Relaxed structures from a DFT study of Nb on C's site in SiC (P63mc)

They can include metastable forms and reference structures, such as a clean host or a free molecule. Learned potentials proposed many of the starting structures, and made any amorphous part.

A periodic cell (C47NbSi48, charge -1, atomic moments summing to 0.9 μB), relaxed in r2SCAN:
96
Lattice="0 0 10.0772 9.2335 5.3309 0 0 10.6619 0" pbc="T T T"
Si 0.011 5.338 0.009
Si 1.554 7.992 0.026
Si 4.615 8.006 0.013
Si 3.091 10.665 0.009
Si 6.161 10.674 0.026
Si 7.705 13.318 0.013
C 1.733 2.775 1.76
Si 0.176 1.876 1.859
C 0.01 5.335 1.896
C 6.143 5.321 1.868
C 3.101 5.351 1.88
C 1.563 7.987 1.908
C 4.61 8.01 1.891
C 7.663 8.056 1.888
C 0.038 10.602 1.888
C 3.089 10.664 1.895
C 6.161 10.685 1.908
C 4.648 13.334 1.88
C 7.706 13.311 1.892
Si 4.619 4.442 2.511
Si 1.567 4.467 2.511
Si 0.018 7.11 2.53
Si 3.095 7.107 2.53
Si 6.134 7.115 2.5
Si 4.63 9.785 2.53
Si 3.115 12.447 2.511
Si 6.165 12.451 2.53
Si 7.692 15.079 2.5
Si 1.563 9.756 2.552
Si 7.693 9.8 2.552
Nb 8.396 6.624 3.813
C 3.053 1.77 4.394
C 1.523 4.422 4.394
C 4.622 4.443 4.407
C 0.02 7.116 4.422
C 3.112 7.078 4.423
C 6.152 7.121 4.419
C 1.627 9.68 4.449
C 4.636 9.784 4.423
C 7.66 9.893 4.449
C 6.149 12.479 4.423
C 7.707 15.091 4.419
Si 1.331 2.544 4.91
Si 4.589 2.672 5.025
Si 0.017 5.346 5.037
Si 3.072 5.301 5.025
Si 3.101 10.666 5.037
Si 6.159 5.33 5.061
Si 1.583 7.943 5.06
Si 4.638 8.006 5.05
Si 6.134 10.723 5.06
Si 7.715 13.337 5.05
Si 7.586 8.22 5.27
Si 0.141 10.454 5.268
C 1.504 2.643 6.885
C 4.618 2.667 6.909
C 0.009 5.337 6.927
C 3.082 5.328 6.909
C 6.168 5.336 6.932
C 1.552 7.976 6.948
C 4.616 8.003 6.941
C 3.089 10.664 6.927
C 6.146 10.679 6.948
C 7.703 13.319 6.941
C 7.652 8.052 7.083
C 0.028 10.594 7.082
Si 3.07 3.546 7.5
Si 0.015 3.567 7.573
Si 1.552 6.207 7.567
Si 4.619 6.223 7.555
Si 7.708 6.224 7.568
Si 0.015 8.831 7.628
Si 3.078 8.887 7.569
Si 6.118 8.921 7.629
Si 7.699 11.545 7.569
Si 1.56 11.553 7.573
Si 4.614 11.564 7.568
Si 6.162 14.212 7.555
C 0.03 3.585 9.445
C 3.125 3.579 9.383
C 4.628 6.234 9.447
C 1.582 11.557 9.446
C 6.176 14.214 9.447
C 1.554 6.22 9.462
C 7.691 6.215 9.457
C 0.014 8.86 9.498
C 3.081 8.891 9.462
C 6.143 8.906 9.498
C 7.703 11.546 9.462
C 4.628 11.56 9.462
Si 1.599 2.698 9.995
Si 0.02 0.022 10.076
Si 4.632 2.676 10.066
Si 3.096 5.335 10.066
Si 6.158 5.33 10.067
Si 7.725 8 10.076

A periodic cell (C47NbSi48, charge -3), relaxed in r2SCAN:
96
Lattice="0 0 10.0772 9.2335 5.3309 0 0 10.6619 0" pbc="T T T"
Si 0.006 0.08 0.035
Si 0 5.334 0.013
Si 1.541 7.996 0.032
Si 4.614 8.001 0.022
Si 7.767 7.962 0.035
Si 3.081 10.659 0.013
Si 6.156 10.664 0.032
Si 7.697 13.323 0.021
Si 0.148 1.862 1.814
C 1.73 2.774 1.777
C 6.114 5.306 1.843
C 3.085 5.347 1.881
C 1.559 7.975 1.911
C 4.602 7.997 1.898
C 7.623 8.073 1.912
C 0.031 10.562 1.914
C 3.079 10.657 1.901
C 6.148 10.69 1.91
C 9.23 10.664 1.902
C 4.635 13.324 1.881
C 7.69 13.314 1.898
Si 4.604 4.435 2.5
Si 7.681 4.445 2.503
Si 1.555 4.453 2.517
Si 0.005 7.114 2.531
Si 3.089 7.101 2.528
Si 6.15 7.094 2.503
Si 4.625 9.775 2.531
Si 3.095 12.447 2.517
Si 6.155 12.452 2.528
Si 1.546 9.743 2.56
Si 7.672 9.795 2.56
Nb 8.398 6.629 3.813
C 3.048 1.768 4.4
C 1.517 4.423 4.4
C 4.617 4.443 4.401
C 0.016 7.117 4.425
C 3.111 7.075 4.426
C 6.144 7.119 4.422
C 4.633 9.785 4.425
C 6.143 12.483 4.426
C 7.7 15.089 4.422
C 1.633 9.665 4.453
C 7.648 9.911 4.453
Si 1.295 2.525 4.901
Si 4.581 2.673 5.022
Si 0.009 5.347 5.034
Si 3.067 5.297 5.022
Si 3.096 10.662 5.034
Si 6.165 5.336 5.054
Si 1.58 7.941 5.064
Si 4.645 8.002 5.051
Si 6.128 10.726 5.064
Si 7.713 13.348 5.05
Si 0.138 10.457 5.25
Si 7.584 8.219 5.252
C 1.495 2.64 6.886
C 4.607 2.664 6.91
C 0 5.337 6.923
C 3.072 5.323 6.91
C 6.156 5.331 6.924
C 4.608 8.001 6.944
C 3.083 10.659 6.923
C 7.695 13.318 6.944
C 1.544 7.971 6.953
C 6.136 10.679 6.954
C 7.644 8.059 7.077
C 0.029 10.588 7.076
Si 3.055 3.541 7.508
Si 7.705 6.225 7.549
Si 0.004 3.565 7.572
Si 1.542 6.204 7.571
Si 4.61 6.22 7.553
Si 0.008 8.835 7.639
Si 3.072 8.884 7.573
Si 6.116 8.917 7.639
Si 1.55 11.549 7.573
Si 7.691 11.545 7.573
Si 4.605 11.559 7.571
Si 6.153 14.21 7.553
C 0.023 3.6 9.435
C 3.105 3.569 9.39
C 4.611 6.231 9.443
C 7.662 6.2 9.432
C 1.59 11.547 9.436
C 6.163 14.204 9.443
C 1.544 6.221 9.464
C 0.005 8.872 9.509
C 3.075 8.886 9.466
C 6.147 8.895 9.509
C 7.695 11.547 9.466
C 4.621 11.553 9.464
Si 1.556 2.675 10.021
Si 4.616 2.671 10.07
Si 3.083 5.328 10.069
Si 6.14 5.322 10.056

A periodic cell (C47NbSi48, charge -2, atomic moments summing to 0.4 μB), relaxed in r2SCAN:
96
Lattice="0 0 10.0772 9.2335 5.3309 0 0 10.6619 0" pbc="T T T"
Si 0.009 0.034 0.013
Si 0.002 5.334 0.012
Si 1.545 7.989 0.03
Si 4.61 8.005 0.018
Si 7.728 7.988 0.013
Si 3.081 10.662 0.013
Si 6.152 10.671 0.03
Si 7.698 13.318 0.018
Si 0.159 1.869 1.85
C 1.729 2.775 1.762
C -0.001 5.33 1.9
C 3.091 5.347 1.882
C 6.131 5.316 1.865
C 1.558 7.977 1.91
C 4.602 8.008 1.895
C 7.642 8.063 1.894
C 0.031 10.583 1.894
C 3.077 10.661 1.9
C 6.148 10.688 1.91
C 4.637 13.33 1.882
C 7.698 13.308 1.895
Si 4.609 4.438 2.511
Si 1.557 4.455 2.517
Si 0.01 7.106 2.533
Si 3.089 7.101 2.53
Si 6.133 7.109 2.502
Si 4.62 9.783 2.533
Si 3.098 12.448 2.517
Si 6.155 12.451 2.531
Si 7.685 15.084 2.502
Si 1.55 9.746 2.559
Si 7.676 9.797 2.559
Nb 8.401 6.629 3.822
C 3.04 1.767 4.399
C 1.512 4.416 4.4
C 4.615 4.441 4.407
C 0.013 7.112 4.425
C 3.107 7.073 4.424
C 6.142 7.118 4.421
C 4.627 9.784 4.425
C 6.139 12.481 4.424
C 7.698 15.088 4.421
C 1.625 9.665 4.451
C 7.644 9.903 4.451
Si 1.296 2.526 4.912
Si 4.577 2.671 5.024
Si 0.007 5.342 5.036
Si 3.063 5.295 5.024
Si 3.091 10.662 5.036
Si 6.159 5.333 5.06
Si 1.577 7.937 5.061
Si 4.636 8 5.05
Si 6.123 10.725 5.061
Si 7.707 13.341 5.05
Si 7.587 8.217 5.252
Si 0.138 10.459 5.251
C 1.495 2.64 6.892
C 4.608 2.664 6.91
C 3.073 5.324 6.91
C 6.159 5.333 6.932
C 4.607 8.001 6.943
C 3.08 10.659 6.927
C 9.232 10.666 6.927
C 7.694 13.317 6.943
C 1.544 7.969 6.95
C 6.134 10.68 6.95
C 7.641 8.057 7.077
C 0.026 10.586 7.076
Si 3.059 3.543 7.505
Si 0.004 3.564 7.574
Si 1.542 6.202 7.569
Si 4.612 6.219 7.556
Si 7.706 6.226 7.554
Si 0.009 8.829 7.631
Si 3.069 8.884 7.571
Si 6.111 8.92 7.632
Si 1.55 11.548 7.574
Si 7.69 11.543 7.571
Si 4.603 11.561 7.569
Si 6.153 14.211 7.556
C 0.02 3.587 9.444
C 3.115 3.575 9.385
C 4.619 6.233 9.449
C 7.68 6.211 9.449
C 1.578 11.551 9.444
C 6.168 14.21 9.449
C 1.546 6.216 9.463
C 0.008 8.858 9.5
C 3.073 8.888 9.464
C 6.136 8.905 9.501
C 7.695 11.545 9.464
C 4.618 11.558 9.464
Si 1.579 2.689 10.007
Si 4.62 2.675 10.07
Si 3.088 5.33 10.07
Si 6.151 5.328 10.067

A periodic cell (C47NbSi48, atomic moments summing to 0.6 μB), relaxed in r2SCAN:
96
Lattice="0 0 10.0772 9.2335 5.3309 0 0 10.6619 0" pbc="T T T"
Si 0.014 5.336 0.006
Si 1.557 7.987 0.023
Si 4.613 8.01 0.01
Si 3.091 10.668 0.006
Si 6.158 10.679 0.023
Si 7.707 13.313 0.01
C 1.736 2.777 1.725
C 0.017 5.338 1.891
C 6.157 5.329 1.88
C 3.109 5.354 1.877
C 1.564 7.994 1.907
C 4.622 8.02 1.891
C 7.71 8.036 1.86
C 0.043 10.652 1.86
C 3.094 10.67 1.891
C 6.168 10.681 1.907
C 4.654 13.339 1.878
C 7.72 13.317 1.891
Si 0.222 1.903 2.02
Si 4.626 4.445 2.517
Si 1.573 4.477 2.505
Si 0.025 7.109 2.532
Si 3.099 7.112 2.532
Si 6.133 7.118 2.497
Si 1.57 9.768 2.544
Si 4.632 9.792 2.532
Si 7.708 9.8 2.544
Si 3.126 12.448 2.505
Si 6.171 12.452 2.532
Si 7.694 15.077 2.498
Nb 8.376 6.613 3.868
C 3.044 1.769 4.388
C 1.518 4.414 4.388
C 4.615 4.439 4.408
C 0.015 7.111 4.422
C 3.105 7.077 4.421
C 6.141 7.119 4.42
C 1.618 9.681 4.443
C 4.629 9.783 4.422
C 7.656 9.884 4.443
C 6.144 12.474 4.421
C 7.7 15.083 4.42
Si 1.329 2.542 4.914
Si 4.585 2.668 5.024
Si 0.014 5.34 5.038
Si 3.067 5.299 5.024
Si 3.095 10.665 5.038
Si 6.143 5.321 5.069
Si 1.577 7.94 5.057
Si 4.625 8.005 5.053
Si 6.128 10.72 5.057
Si 7.708 13.327 5.052
Si 7.563 8.228 5.285
Si 0.137 10.428 5.283
C 1.5 2.641 6.886
C 4.618 2.666 6.906
C 0.007 5.332 6.929
C 3.081 5.328 6.906
C 6.167 5.335 6.937
C 1.549 7.973 6.944
C 4.61 8.002 6.941
C 3.084 10.664 6.929
C 6.143 10.679 6.944
C 7.699 13.315 6.941
C 7.645 8.051 7.091
C 0.025 10.588 7.09
Si 3.073 3.548 7.492
Si 0.012 3.564 7.572
Si 1.551 6.204 7.564
Si 4.617 6.222 7.556
Si 7.706 6.223 7.57
Si 0.013 8.821 7.623
Si 3.073 8.886 7.568
Si 6.108 8.924 7.624
Si 7.696 11.542 7.568
Si 1.556 11.552 7.572
Si 4.612 11.564 7.564
Si 6.161 14.21 7.556
C 3.137 3.585 9.373
C 4.634 6.237 9.45
C 6.181 14.218 9.45
C 0.027 3.569 9.453
C 1.557 6.217 9.459
C 7.705 6.223 9.467
C 0.016 8.847 9.492
C 3.078 8.892 9.461
C 6.133 8.914 9.491
C 7.704 11.543 9.461
C 1.567 11.563 9.453
C 4.625 11.564 9.459
Si 1.624 2.712 9.967
Si 4.638 2.679 10.062
Si 3.102 5.339 10.062
Si 6.165 5.334 10.07
Si 7.693 8.017 10.051
Si 0.018 10.647 10.051

A periodic cell (C47NbSi48, charge +2, atomic moments summing to 0.6 μB), relaxed in r2SCAN:
96
Lattice="0 0 10.0772 9.2335 5.3309 0 0 10.6619 0" pbc="T T T"
Si 0.017 5.339 -0.001
Si 1.556 7.993 0.013
Si 3.095 10.669 -0.001
Si 6.164 10.675 0.013
C 1.727 2.772 1.753
C 0.024 5.336 1.888
C 3.119 5.356 1.881
C 6.197 5.353 1.921
C 1.554 8 1.899
C 4.583 8.037 1.87
C 7.72 8.029 1.894
C 0.043 10.664 1.895
C 3.097 10.676 1.887
C 6.169 10.669 1.9
C 4.661 13.347 1.881
C 7.715 13.274 1.87
Si 0.25 1.919 2.137
Si 4.63 4.447 2.533
Si 1.579 4.491 2.5
Si 0.03 7.099 2.528
Si 3.078 7.115 2.528
Si 6.064 7.175 2.457
Si 1.584 9.766 2.541
Si 4.626 9.801 2.528
Si 7.713 9.813 2.541
Si 3.141 12.445 2.5
Si 6.164 12.433 2.527
Si 7.708 14.988 2.457
Nb 8.085 6.444 3.717
C 3.042 1.763 4.386
C 1.511 4.415 4.386
C 4.598 4.43 4.417
C 0.011 7.109 4.419
C 3.088 7.08 4.418
C 6.109 7.124 4.43
C 1.606 9.703 4.434
C 4.625 9.78 4.419
C 7.67 9.863 4.434
C 6.14 12.457 4.418
C 7.686 15.053 4.43
Si 1.438 2.605 4.958
Si 4.59 2.66 5.038
Si 0.008 5.345 5.047
Si 3.062 5.308 5.038
Si 3.096 10.659 5.046
Si 6.093 5.292 5.104
Si 1.564 7.948 5.06
Si 4.59 8.014 5.067
Si 6.13 10.704 5.06
Si 7.699 13.292 5.067
Si 7.586 8.201 5.216
Si 0.124 10.462 5.215
C 1.499 2.64 6.881
C 0.007 5.332 6.929
C 3.076 5.329 6.914
C 1.543 7.982 6.941
C 4.61 8 6.946
C 3.084 10.663 6.929
C 6.148 10.668 6.941
C 4.616 13.323 6.914
C 7.697 13.316 6.946
C 6.158 5.33 6.952
C 7.668 8.028 7.026
C 0.016 10.618 7.026
Si 3.08 3.552 7.505
Si 0.008 3.569 7.567
Si 1.547 6.212 7.567
Si 4.61 6.222 7.567
Si 7.698 6.219 7.569
Si 0.009 8.839 7.605
Si 3.071 8.888 7.567
Si 6.123 8.911 7.606
Si 1.558 11.546 7.567
Si 7.697 11.539 7.567
Si 4.616 11.557 7.567
Si 6.157 14.205 7.567
C 3.126 3.579 9.389
C 1.563 0.902 9.451
C 0.026 3.564 9.452
C 1.556 6.222 9.459
C 4.636 6.233 9.462
C 7.713 6.228 9.464
C 0.014 8.87 9.484
C 3.078 8.897 9.454
C 6.152 8.9 9.485
C 7.707 11.54 9.454
C 4.63 11.56 9.459
C 6.179 14.222 9.462
Si 1.612 2.705 9.972
Si 3.099 5.341 10.064
Si 6.176 5.34 10.07
Si 4.607 8.014 10.064
Si 7.705 8.012 10.051
Si 0.021 10.659 10.051
Si 4.638 13.337 10.064
Si 7.707 13.307 10.064

A periodic cell (C47NbSi48, charge +3), relaxed in r2SCAN:
96
Lattice="0 0 10.0772 9.2335 5.3309 0 0 10.6619 0" pbc="T T T"
Si 0.012 5.339 0.002
Si 1.551 7.994 0.014
Si 3.091 10.668 0.002
Si 6.16 10.674 0.014
C 1.723 2.772 1.768
C 0.02 0.019 1.901
C 0.019 5.334 1.891
C 6.181 5.345 1.919
C 3.111 5.358 1.885
C 1.544 8.005 1.901
C 4.575 8.039 1.876
C 7.722 8.004 1.901
C 3.09 10.677 1.891
C 6.167 10.662 1.901
C 4.657 13.342 1.885
C 7.711 13.27 1.876
Si 0.257 1.925 2.181
Si 6.054 7.166 2.417
Si 7.693 14.988 2.417
Si 4.615 4.441 2.533
Si 1.575 4.495 2.504
Si 0.027 7.098 2.53
Si 3.069 7.116 2.531
Si 1.579 9.769 2.542
Si 4.621 9.802 2.53
Si 7.711 9.811 2.542
Si 3.141 12.444 2.503
Si 6.158 12.427 2.53
Nb 8.013 6.405 3.714
C 3.043 1.761 4.391
C 1.509 4.421 4.391
C 4.587 4.425 4.417
C 0.009 7.111 4.421
C 3.084 7.083 4.421
C 6.123 7.127 4.447
C 1.606 9.708 4.432
C 4.623 9.78 4.421
C 7.671 9.865 4.432
C 6.138 12.457 4.42
C 7.694 15.067 4.447
Si 1.487 2.636 4.991
Si 4.591 2.655 5.048
Si 3.057 5.315 5.048
Si 0.006 5.348 5.055
Si 6.058 5.274 5.122
Si 1.561 7.949 5.065
Si 4.577 8.023 5.074
Si 3.096 10.658 5.055
Si 6.126 10.704 5.065
Si 7.698 13.28 5.074
Si 7.572 8.221 5.219
Si 0.133 10.445 5.217
C 1.5 2.643 6.892
C 0.002 5.333 6.934
C 3.07 5.33 6.921
C 1.538 7.986 6.944
C 4.608 7.998 6.948
C 3.08 10.662 6.934
C 6.146 10.666 6.944
C 4.612 13.321 6.92
C 7.691 13.319 6.948
C 6.146 5.325 6.96
C 7.669 8.021 7.02
C 0.008 10.628 7.019
Si 3.082 3.556 7.518
Si 0.006 3.57 7.573
Si 1.54 6.214 7.573
Si 4.6 6.223 7.575
Si 7.689 6.216 7.574
Si 0.004 8.842 7.607
Si 3.066 8.888 7.571
Si 6.12 8.909 7.608
Si 1.556 11.546 7.573
Si 7.692 11.538 7.571
Si 4.613 11.554 7.573
Si 6.15 14.199 7.575
C 3.119 3.577 9.4
C 1.556 0.901 9.457
C 0.02 3.562 9.457
C 1.55 6.223 9.464
C 4.628 6.233 9.466
C 7.703 6.224 9.463
C 0.009 8.875 9.487
C 3.073 8.896 9.458
C 6.152 8.897 9.488
C 7.702 11.54 9.458
C 4.625 11.558 9.463
C 6.173 14.218 9.466
Si 1.604 2.703 9.98
Si 7.702 8.005 10.046
Si 0.011 10.664 10.046
Si 3.09 5.341 10.068
Si 6.164 5.336 10.059
Si 4.602 8.014 10.062
Si 4.632 13.333 10.068
Si 7.703 13.306 10.062

A periodic cell (C47NbSi48, charge +3), relaxed in r2SCAN:
96
Lattice="0 0 10.0772 9.2335 5.3309 0 0 10.6619 0" pbc="T T T"
Si 1.518 2.708 0.035
Si 4.594 2.681 0.024
Si 3.066 5.336 0.023
Si 6.117 5.329 0.022
Si 4.625 8.006 0.013
Si 7.692 8.023 0.028
Si 3.079 10.652 -0.001
Si 6.143 10.673 0.019
Si 9.213 10.675 0.024
Nb 0.34 10.174 1.143
C 1.546 2.72 1.912
C 4.602 2.694 1.905
C 3.045 5.369 1.9
C 6.09 5.371 1.907
C 4.607 8.036 1.898
C 7.685 8.01 1.904
C 1.513 8.061 1.892
C 3.003 10.695 1.909
C 6.143 10.701 1.9
C 9.213 10.695 1.905
C 7.725 13.401 1.88
Si 0.018 1.76 2.522
Si 1.518 4.479 2.539
Si 4.569 4.469 2.541
Si 3.092 7.125 2.526
Si 6.14 7.142 2.534
Si 4.628 9.791 2.538
Si 7.684 9.792 2.537
Si 6.136 12.482 2.531
Si 9.216 12.455 2.548
Si 3.057 1.83 2.552
Si 7.58 4.512 2.622
Si 1.779 9.667 2.89
C 3.069 1.79 4.442
C 1.523 4.462 4.428
C 4.595 4.456 4.426
C 3.072 7.119 4.418
C 6.142 7.128 4.424
C 4.61 9.795 4.428
C 7.686 9.794 4.423
C 6.146 12.461 4.415
C 9.228 12.462 4.435
C 7.669 4.466 4.491
C 9.229 7.116 4.451
C 1.57 9.765 4.65
Si 1.532 2.693 5.042
Si 6.108 5.359 5.05
Si 7.68 8.023 5.027
Si 6.156 10.684 5.047
Si 7.673 13.329 5.044
Si 4.611 2.687 5.054
Si 3.062 5.338 5.051
Si 9.212 5.361 5.063
Si 1.549 7.947 5.103
Si 4.61 8.013 5.051
Si 3.13 10.705 5.115
Si 9.222 10.671 5.053
C 1.536 2.704 6.936
C 4.609 2.68 6.943
C 3.063 5.341 6.939
C 6.098 5.341 6.927
C 4.606 8.012 6.937
C 7.672 8.043 6.918
C 6.142 10.681 6.938
C 9.219 10.67 6.942
C 7.66 13.318 6.922
C 1.557 7.964 6.956
C 3.109 10.68 6.975
C 9.211 5.348 7.051
Si 1.645 0.974 7.514
Si 7.527 6.319 7.492
Si 9.225 14.077 7.48
Si 3.084 3.58 7.578
Si 6.133 3.566 7.57
Si 1.53 6.191 7.585
Si 4.574 6.24 7.579
Si 3.087 8.889 7.574
Si 6.131 8.919 7.573
Si 9.22 8.905 7.577
Si 7.679 11.541 7.571
Si 4.638 11.581 7.596
Si 9.161 5.365 8.966
C 7.64 6.242 9.437
C 9.227 14.175 9.364
C 1.515 0.899 9.464
C 3.064 3.563 9.469
C 6.138 3.568 9.461
C 1.526 6.211 9.474
C 4.599 6.232 9.471
C 3.083 8.889 9.459
C 6.153 8.899 9.466
C 9.22 8.897 9.469
C 4.601 11.566 9.487
C 7.679 11.561 9.465
Si 1.579 7.97 10.043
Si 7.651 13.327 10.061

A periodic cell (C47NbSi48, charge +3), relaxed in r2SCAN:
96
Lattice="0 0 10.0772 9.2335 5.3309 0 0 10.6619 0" pbc="T T T"
Si 0.011 5.321 0.013
Si 3.07 5.307 0.012
Si 1.557 7.939 -0.001
Si 4.602 7.982 0.006
Si 3.118 10.64 0
Si 6.153 10.646 0.014
Si 4.612 13.29 0.012
Si 7.688 13.277 0.001
Nb 8.152 5.939 1.447
C 1.625 2.731 1.892
C 0.009 5.298 1.9
C 6.149 5.312 1.907
C 3.099 5.351 1.895
C 1.49 7.992 1.88
C 4.579 7.995 1.891
C 7.687 7.98 1.905
C 6.125 10.599 1.898
C 3.04 10.671 1.881
C 7.659 13.189 1.896
C 4.632 13.306 1.899
Si 1.574 4.481 2.543
Si 3.048 7.122 2.536
Si 1.434 9.811 2.48
Si 4.572 9.757 2.536
Si 3.103 12.432 2.54
Si 6.119 12.353 2.545
Si 9.231 12.385 2.539
Si 4.588 4.403 2.557
Si 6.049 7.145 2.614
Si 7.693 9.785 2.558
Si 0.223 2.002 2.768
Si 7.587 14.772 2.764
C 1.541 4.436 4.428
C 4.607 4.426 4.436
C 3.067 7.1 4.418
C 1.5 9.774 4.4
C 4.598 9.752 4.418
C 7.683 9.757 4.437
C 3.073 12.43 4.427
C 6.142 12.406 4.43
C 9.22 12.414 4.427
C 6.144 7.092 4.463
C 7.659 15.046 4.549
C 0.016 1.805 4.552
Si 1.527 7.983 5.027
Si 3.066 10.646 5.026
Si 1.584 2.689 5.108
Si -0.001 5.312 5.059
Si 3.071 5.329 5.056
Si 6.121 5.31 5.092
Si 4.587 7.991 5.066
Si 7.677 8.004 5.093
Si 0 10.64 5.071
Si 6.133 10.636 5.057
Si 7.677 13.245 5.105
Si 4.613 13.304 5.06
C 0.001 5.309 6.94
C 3.082 5.313 6.937
C 1.546 7.97 6.909
C 4.609 7.978 6.942
C 3.086 10.636 6.91
C 6.154 10.633 6.938
C 4.618 13.304 6.94
C 1.56 2.671 6.959
C 6.148 5.31 6.969
C 7.69 7.981 6.97
C 0.012 10.634 6.957
C 7.683 13.274 6.957
Si 7.698 6.197 7.528
Si 0.005 8.813 7.509
Si 1.587 11.552 7.508
Si 0.014 3.545 7.562
Si 3.099 3.546 7.581
Si 1.544 6.196 7.558
Si 4.602 6.21 7.561
Si 3.071 8.867 7.554
Si 6.137 8.87 7.561
Si 4.622 11.525 7.558
Si 7.692 11.504 7.581
Si 6.152 14.176 7.562
C 0.016 8.763 9.388
C 1.635 11.566 9.389
C 0.02 3.546 9.459
C 3.096 3.539 9.472
C 1.549 6.184 9.456
C 4.594 6.212 9.456
C 7.695 6.197 9.454
C 3.073 8.866 9.457
C 6.131 8.876 9.456
C 4.635 11.528 9.457
C 7.697 11.51 9.473
C 6.156 14.17 9.458
Si 0.227 10.509 9.756
Si 6.057 5.257 10.003
Si 7.688 8.087 10.004
Si 1.559 2.664 10.075

A periodic cell (C47NbSi48, charge +3, atomic moments summing to 1.4 μB), relaxed in r2SCAN:
96
Lattice="0 0 10.0772 9.2335 5.3309 0 0 10.6619 0" pbc="T T T"
Si 1.52 2.684 0.033
Si 4.593 2.678 0.019
Si 3.063 5.338 0.021
Si 6.118 5.325 0.027
Si 4.625 8.009 0.019
Si 7.7 8.012 0.033
Si 3.1 10.658 0.025
Si 6.155 10.666 0.02
Si 9.225 10.674 0.019
Nb 9.226 15.273 1.182
C 1.53 2.663 1.913
C 4.61 2.714 1.901
C 3.018 5.375 1.9
C 6.046 5.38 1.919
C 4.609 8.045 1.901
C 7.69 7.989 1.912
C 1.487 8.108 1.874
C 3.167 10.715 1.917
C 6.193 10.703 1.899
C 9.225 10.696 1.901
C 7.725 13.432 1.871
Si 3.093 1.821 2.546
Si 1.51 4.463 2.537
Si 4.539 4.482 2.544
Si 6.123 7.149 2.544
Si 3.072 7.157 2.525
Si 4.675 9.81 2.544
Si 7.707 9.79 2.539
Si 6.143 12.487 2.525
Si 9.229 7.055 2.565
Si 9.223 12.466 2.553
Si 7.444 4.508 2.734
Si 1.78 9.841 2.743
C 3.075 1.797 4.436
C 1.523 4.46 4.424
C 4.589 4.463 4.432
C 3.07 7.128 4.411
C 6.141 7.127 4.435
C 4.627 9.793 4.431
C 7.694 9.79 4.425
C 6.146 12.459 4.41
C 9.224 12.468 4.432
C 9.226 7.113 4.467
C 7.646 4.462 4.553
C 1.571 9.795 4.557
Si 1.54 2.693 5.043
Si 3.057 5.348 5.049
Si 7.678 8.022 5.043
Si 6.161 10.679 5.049
Si 4.609 2.689 5.054
Si 6.089 5.369 5.087
Si 9.225 5.356 5.07
Si 1.551 7.984 5.059
Si 4.609 8.019 5.053
Si 3.131 10.701 5.088
Si 9.225 10.673 5.052
Si 7.666 13.316 5.058
C 1.542 2.705 6.932
C 4.61 2.68 6.941
C 3.066 5.346 6.938
C 1.56 7.98 6.925
C 4.607 8.012 6.941
C 7.677 8.034 6.932
C 6.152 10.676 6.938
C 9.226 10.67 6.94
C 7.657 13.31 6.924
C 6.098 5.345 6.951
C 3.121 10.677 6.952
C 9.226 5.346 7.059
Si 1.674 0.976 7.511
Si 7.547 6.304 7.512
Si 9.225 14.078 7.466
Si 3.084 3.583 7.579
Si 6.13 3.565 7.568
Si 1.534 6.205 7.57
Si 4.574 6.246 7.59
Si 3.088 8.896 7.568
Si 6.136 8.913 7.578
Si 9.227 8.902 7.579
Si 7.685 11.535 7.569
Si 4.646 11.576 7.59
Si 9.228 5.373 8.99
C 9.224 14.147 9.328
C 3.06 3.561 9.473
C 6.13 3.567 9.457
C 1.531 6.22 9.462
C 4.602 6.233 9.48
C 7.665 6.218 9.458
C 3.089 8.899 9.458
C 6.161 8.89 9.472
C 9.227 8.891 9.473
C 7.688 11.548 9.461
C 1.557 11.553 9.455
C 4.619 11.563 9.48
Si 1.584 7.984 10.028
Si 7.632 13.313 10.028

A periodic cell (C47NbSi48, charge +2, atomic moments summing to 0.7 μB), relaxed in r2SCAN:
96
Lattice="0 0 10.0772 9.2335 5.3309 0 0 10.6619 0" pbc="T T T"
Si 4.604 2.688 0.025
Si 6.14 5.34 0.038
Si 3.07 5.35 0.028
Si 1.548 8.008 0.035
Si 4.607 8.006 0.026
Si 7.684 8.043 0.035
Si 6.143 10.689 0.028
Si 9.211 10.693 0.026
Si 7.669 13.353 0.039
Nb 0.534 0.338 1.193
C 1.475 2.622 1.882
C 4.583 2.676 1.905
C 3.053 5.306 1.906
C 6.136 5.354 1.913
C 1.538 7.927 1.927
C 4.572 8 1.908
C 7.607 8.075 1.925
C 2.982 10.673 1.882
C 6.094 10.697 1.906
C 9.19 10.665 1.907
C 7.679 13.34 1.913
Si 3.047 1.789 2.548
Si 1.493 4.446 2.526
Si 4.602 4.445 2.536
Si 7.762 4.508 2.511
Si 3.068 7.065 2.545
Si 6.107 7.127 2.543
Si 4.57 9.776 2.525
Si 7.626 9.831 2.545
Si 9.2 12.431 2.544
Si 6.124 12.469 2.536
Si 9.081 7.291 2.741
Si 1.594 9.596 2.746
C 3.049 1.789 4.435
C 1.519 4.462 4.417
C 4.6 4.453 4.427
C 3.067 7.109 4.435
C 6.134 7.129 4.438
C 4.599 9.789 4.416
C 7.666 9.806 4.435
C 6.132 12.462 4.427
C 9.216 12.452 4.438
C 7.69 4.468 4.451
C 9.198 7.166 4.568
C 1.548 9.755 4.575
Si 6.132 5.347 5.034
Si 7.672 13.342 5.034
Si 1.537 2.717 5.065
Si 4.603 2.686 5.053
Si 3.067 5.338 5.052
Si 9.21 5.346 5.062
Si 1.534 7.956 5.09
Si 4.596 8.012 5.055
Si 7.635 8.054 5.089
Si 3.098 10.677 5.066
Si 6.133 10.691 5.051
Si 9.212 10.679 5.055
C 1.539 2.726 6.931
C 4.606 2.688 6.943
C 3.063 5.347 6.942
C 6.112 5.346 6.928
C 4.599 8.018 6.945
C 3.106 10.674 6.932
C 6.137 10.684 6.942
C 9.218 10.679 6.945
C 7.661 13.326 6.929
C 1.545 7.974 6.957
C 7.654 8.057 6.956
C 9.214 5.348 7.061
Si 1.654 0.983 7.478
Si 7.549 6.319 7.516
Si 9.222 14.084 7.517
Si 3.087 3.591 7.578
Si 6.138 3.573 7.58
Si 1.531 6.206 7.596
Si 4.583 6.244 7.58
Si 3.073 8.894 7.577
Si 6.115 8.928 7.595
Si 9.214 8.919 7.577
Si 4.629 11.583 7.579
Si 7.674 11.552 7.58
Si 9.209 5.348 9.007
C 1.6 0.954 9.333
C 7.671 6.264 9.45
C 3.076 3.584 9.468
C 6.148 3.579 9.473
C 1.528 6.236 9.485
C 4.61 6.238 9.473
C 0.001 8.886 9.451
C 3.07 8.897 9.466
C 6.139 8.91 9.485
C 9.214 8.916 9.465
C 4.616 11.578 9.469
C 7.681 11.579 9.473
Si 1.526 2.73 10.049
Si 3.101 10.663 10.049
